Relaxed crystal structures

CaTa4O11 (P6322), relaxed in HSE06:
{"group": "P6_322", "cell": {"a": 6.212, "c": 12.274}, "sites": [["Ta", "6g", 0.3585, 0, 0], ["Ta", "2c", "1/3", "2/3", 0.25], ["Ca", "2d", "2/3", "1/3", 0.25], ["O", "12i", 0.3794, 0.9451, 0.1556], ["O", "6g", 0.754, 0, 0], ["O", "4f", "1/3", "2/3", 0.9659]]}

InTa3O9 (P-1), relaxed in r2SCAN:
{"group": "P-1", "cell": {"a": 4.846, "b": 5.67, "c": 11.789, "alpha": 97.57, "beta": 78.45, "gamma": 90.28}, "sites": [["Ta", "2i", 0.1795, 0.2346, 0.1491], ["Ta", "2i", 0.6783, 0.732, 0.1543], ["Ta", "2i", 0.5499, 0.1393, 0.3863], ["In", "2i", 0.0641, 0.6455, 0.3879], ["O", "2i", 0.0949, 0.2422, -0.0004], ["O", "2i", 0.4809, 0.4669, 0.116], ["O", "2i", 0.4121, 0.9708, 0.1168], ["O", "2i", 0.9417, 0.559, 0.2213], ["O", "2i", 0.8513, 0.0644, 0.235], ["O", "2i", 0.4276, 0.8199, 0.3128], ["O", "2i", 0.3103, 0.3083, 0.3158], ["O", "2i", 0.7393, 0.8957, 0.474], ["O", "2i", 0.7741, 0.3729, 0.4541]]}

InTa9O24 (C2/c), relaxed in r2SCAN:
{"group": "C2/c", "cell": {"a": 9.502, "b": 11.654, "c": 15.387, "beta": 90.61}, "sites": [["In", "4e", 0, 0.6602, 0.25], ["Ta", "4e", 0, 0.1705, 0.25], ["Ta", "8f", -0.0048, 0.8284, 0.0736], ["Ta", "8f", 0.2578, 0.0781, 0.0865], ["Ta", "8f", 0.2574, 0.0835, 0.4182], ["Ta", "8f", 0.2489, 0.092, 0.7502], ["O", "8f", 0.848, 0.4531, 0.1496], ["O", "8f", 0.8472, 0.4559, 0.4825], ["O", "8f", 0.8552, 0.4536, 0.8112], ["O", "8f", 0.8647, 0.929, 0.1379], ["O", "8f", 0.8699, 0.9355, 0.4712], ["O", "8f", 0.8711, 0.941, 0.8062], ["O", "8f", 0.8871, 0.1626, 0.1422], ["O", "8f", 0.8819, 0.1754, 0.4743], ["O", "8f", 0.891, 0.1854, 0.8064], ["O", "8f", 0.8825, 0.6924, 0.1322], ["O", "8f", 0.8768, 0.6995, 0.4549], ["O", "8f", 0.8715, 0.7044, 0.788]]}

InTa3O9 (C2), relaxed in HSE06:
{"group": "C2", "cell": {"a": 23.034, "b": 4.845, "c": 5.691, "beta": 98.2}, "sites": [["Ta", "4c", 0.0761, 0.2575, 0.9886], ["Ta", "4c", 0.0767, 0.752, 0.4843], ["Ta", "4c", 0.1939, 0.7462, 0.8875], ["In", "4c", 0.1933, 0.2545, 0.401], ["O", "2a", 0, 0.1031, 0], ["O", "2b", 0, 0.9007, 0.5], ["O", "4c", 0.0593, 0.536, 0.2214], ["O", "4c", 0.0577, 0.4674, 0.7233], ["O", "4c", 0.1111, 0.0447, 0.3122], ["O", "4c", 0.118, 0.9622, 0.8244], ["O", "4c", 0.1562, 0.5734, 0.5821], ["O", "4c", 0.1577, 0.4631, 0.0568], ["O", "4c", 0.2305, 0.9737, 0.6543], ["O", "4c", 0.2342, 1.0025, 0.1239]]}

In3Ta5O17 (P-1), relaxed in r2SCAN:
{"group": "P-1", "cell": {"a": 4.847, "b": 5.731, "c": 21.935, "alpha": 94.02, "beta": 84.49, "gamma": 90.18}, "sites": [["Ta", "2i", 0.2198, 0.2169, 0.0786], ["Ta", "2i", 0.7156, 0.7138, 0.0812], ["Ta", "2i", 0.6537, 0.0924, 0.2023], ["Ta", "2i", 0.6009, 0.7803, 0.3214], ["Ta", "2i", 0.5301, 0.1592, 0.4406], ["In", "2i", 0.1609, 0.5984, 0.2027], ["In", "2i", 0.0937, 0.2758, 0.3208], ["In", "2i", 0.0332, 0.6626, 0.4406], ["O", "2i", 0.0972, 0.2426, -0.0002], ["O", "2i", 0.5067, 0.4579, 0.0613], ["O", "2i", 0.4456, 0.9615, 0.0613], ["O", "2i", 0.9952, 0.5314, 0.116], ["O", "2i", 0.9151, 0.0352, 0.123], ["O", "2i", 0.5065, 0.785, 0.1643], ["O", "2i", 0.3939, 0.2701, 0.1657], ["O", "2i", 0.8636, 0.8401, 0.2486], ["O", "2i", 0.8937, 0.316, 0.2377], ["O", "2i", 0.4088, 0.0479, 0.2773], ["O", "2i", 0.3592, 0.5629, 0.2853], ["O", "2i", 0.7877, 0.0692, 0.3666], ["O", "2i", 0.8384, 0.5817, 0.3574], ["O", "2i", 0.3447, 0.8682, 0.3956], ["O", "2i", 0.291, 0.3552, 0.4041], ["O", "2i", 0.7233, 0.8937, 0.4853], ["O", "2i", 0.7715, 0.3762, 0.4766]]}
